Relaxed point defects in BeHgTe2 (P-42c)

Each is one defect in a periodic cell, named by the atoms that it adds and removes. Nearby atoms may have rearranged, and its site needn't be the most stable one. Unless it was free, the lattice is the bulk crystal's, which may come from another functional.

One interstitial H atom (Be16HHg16Te32, charge +1), loosely relaxed in HSE06:
65
Lattice="-12.2559 0 0 0 -12.2559 0 -6.1279 -6.1279 11.8841" pbc="T T T"
Be -6.103 -12.264 0.045
Be -0.11 -0.084 0.005
Be -12.266 -6.127 0.067
Be -6.103 -6.083 0.052
H -10.593 -9.758 0.445
Te -4.899 -10.669 1.487
Te -1.271 -7.704 1.5
Te -11.033 -4.529 1.48
Te -4.872 -4.519 1.49
Te -7.362 -1.608 1.452
Te -1.305 -1.609 1.5
Te -11.169 -10.805 1.595
Te -7.323 -7.618 1.571
Hg -3.1 -12.25 2.94
Hg -3.069 -6.092 2.943
Hg -9.056 -12.326 3.014
Be -6.119 -9.216 3.017
Hg -9.255 -6.078 2.967
Be -12.279 -3.075 3
Be -6.14 -3.08 3.005
Be -12.356 -9.172 3.059
Te -11.038 -13.766 4.435
Te -4.928 -13.793 4.466
Te -13.556 -10.718 4.51
Te -7.379 -10.687 4.516
Te -11.061 -7.669 4.47
Te -4.908 -7.655 4.456
Te -13.513 -4.577 4.492
Te -7.392 -4.588 4.479
Hg -9.26 -9.186 5.924
Hg -3.128 -9.171 5.924
Hg -3.112 -3.059 5.891
Hg -9.227 -3.049 5.882
Be -6.147 -12.269 5.989
Be -12.277 -12.25 5.98
Be -12.292 -6.13 5.98
Be -6.161 -6.142 5.969
Te -13.867 -13.497 7.416
Te -7.738 -13.506 7.432
Te -10.7 -11.026 7.442
Te -4.57 -11.019 7.434
Te -13.873 -7.372 7.435
Te -7.741 -7.374 7.423
Te -10.683 -4.894 7.404
Te -4.574 -4.898 7.414
Hg -6.186 -15.37 8.832
Hg -12.241 -15.315 8.801
Be -15.327 -12.242 8.941
Hg -12.297 -9.204 8.862
Hg -6.179 -9.21 8.853
Be -15.369 -6.138 8.937
Be -9.205 -6.129 8.94
Be -9.202 -12.267 8.958
Te -13.772 -17.196 10.382
Te -7.71 -17.144 10.429
Te -16.888 -13.499 10.377
Te -10.749 -13.488 10.407
Te -13.81 -11.012 10.432
Te -7.67 -11.037 10.425
Te -16.898 -7.368 10.401
Te -10.738 -7.369 10.385
Hg -14.85 -14.968 11.475
Hg -9.222 -15.291 11.845
Hg -15.357 -9.175 11.813
Hg -9.215 -9.191 11.803

One interstitial H atom (Be16HHg16Te32, atomic moments summing to 0.5 μB), loosely relaxed in HSE06:
65
Lattice="-12.2559 0 0 0 -12.2559 0 -6.1279 -6.1279 11.8841" pbc="T T T"
Be -6.113 -12.261 0.012
Be -12.268 -6.109 0.027
Be -6.104 -6.071 0.03
Be -0.11 -0.07 0.008
H -10.187 -9.898 0.658
Te -4.908 -10.653 1.465
Te -1.262 -7.694 1.481
Te -7.293 -7.6 1.525
Te -11.04 -4.519 1.472
Te -4.891 -4.517 1.483
Te -7.373 -1.58 1.46
Te -1.303 -1.61 1.5
Te -11.282 -10.907 1.689
Hg -3.108 -12.239 2.921
Hg -9.235 -6.102 2.913
Hg -3.088 -6.114 2.932
Hg -9.145 -12.301 2.982
Be -12.359 -9.178 3.049
Be -6.123 -9.185 3.004
Be -12.28 -3.073 3.013
Be -6.153 -3.071 2.996
Te -11.045 -13.809 4.483
Te -4.936 -13.787 4.458
Te -13.562 -10.716 4.508
Te -7.388 -10.689 4.479
Te -11.06 -7.662 4.451
Te -4.908 -7.66 4.473
Te -13.525 -4.584 4.485
Te -7.392 -4.59 4.466
Hg -9.255 -9.191 5.9
Hg -3.115 -9.187 5.936
Hg -9.216 -3.079 5.903
Hg -3.12 -3.062 5.89
Be -12.284 -12.26 5.973
Be -6.168 -12.257 5.974
Be -12.29 -6.128 5.978
Be -6.16 -6.13 5.966
Te -13.884 -13.488 7.411
Te -7.741 -13.506 7.42
Te -10.707 -11.017 7.429
Te -4.601 -11.014 7.421
Te -13.869 -7.371 7.425
Te -7.749 -7.368 7.41
Te -10.697 -4.894 7.416
Te -4.58 -4.888 7.425
Hg -12.266 -15.293 8.814
Hg -6.143 -15.315 8.875
Be -9.197 -12.256 8.935
Be -15.349 -12.228 8.931
Hg -12.29 -9.188 8.874
Hg -6.175 -9.189 8.854
Be -15.343 -6.13 8.931
Be -9.211 -6.128 8.938
Te -13.743 -17.197 10.34
Te -7.702 -17.136 10.409
Te -10.739 -13.473 10.391
Te -16.88 -13.442 10.373
Te -13.816 -11.004 10.417
Te -7.681 -11.019 10.405
Te -16.89 -7.352 10.397
Te -10.719 -7.375 10.398
Hg -15.006 -15.103 11.634
Hg -9.211 -15.286 11.829
Hg -15.347 -9.162 11.817
Hg -9.205 -9.202 11.836

One interstitial H atom (Be16HHg16Te32, charge -1), relaxed in HSE06:
65
Lattice="-12.2559 0 0 0 -12.2559 0 -6.1279 -6.1279 11.8841" pbc="T T T"
Be -12.238 -12.258 0.048
Be -12.248 -6.128 0.037
Be -6.115 -6.118 0.043
Be -6.9 -11.624 0.753
Te -4.849 -4.516 1.443
H -7.759 -10.841 1.473
Te -10.993 -10.677 1.473
Te -7.349 -7.726 1.452
Te -1.23 -7.721 1.473
Te -11.003 -4.543 1.473
Te -1.235 -1.612 1.461
Te -4.829 -10.595 1.566
Te -7.412 -1.655 1.573
Hg -3.039 -12.271 2.892
Hg -9.162 -6.145 2.869
Hg -3.059 -6.112 2.876
Hg -9.187 -12.257 2.981
Be -12.241 -9.222 2.984
Be -6.1 -9.17 3.041
Be -12.261 -3.086 2.998
Be -6.104 -3.105 3.018
Te -11.006 -7.678 4.438
Te -11.066 -13.814 4.479
Te -4.88 -13.802 4.459
Te -13.484 -10.735 4.471
Te -7.336 -10.729 4.514
Te -4.87 -7.631 4.469
Te -13.496 -4.613 4.466
Te -7.356 -4.622 4.47
Hg -9.217 -9.227 5.885
Hg -3.069 -9.202 5.873
Hg -9.205 -3.078 5.85
Hg -3.071 -3.083 5.885
Be -12.275 -12.28 5.983
Be -6.112 -12.27 5.992
Be -12.252 -6.155 5.961
Be -6.108 -6.135 5.973
Te -13.845 -13.521 7.432
Te -7.706 -13.529 7.411
Te -10.677 -11.052 7.419
Te -4.52 -11.027 7.429
Te -13.829 -7.4 7.408
Te -7.676 -7.407 7.38
Te -10.641 -4.922 7.394
Te -4.544 -4.891 7.431
Hg -12.208 -15.342 8.824
Hg -6.127 -15.331 8.88
Be -9.167 -12.279 8.93
Hg -6.121 -9.211 8.861
Hg -12.133 -9.138 8.887
Be -9.142 -6.21 8.902
Be -15.302 -6.144 8.92
Be -15.286 -12.252 8.957
Te -13.778 -17.146 10.342
Te -7.649 -17.177 10.403
Te -16.854 -13.463 10.398
Te -10.705 -13.498 10.392
Te -13.746 -10.999 10.393
Te -7.65 -11.038 10.408
Te -16.834 -7.371 10.398
Te -10.692 -7.293 10.357
Hg -15.314 -15.333 11.736
Hg -9.2 -9.126 11.692
Hg -9.172 -15.33 11.802
Hg -15.293 -9.189 11.814
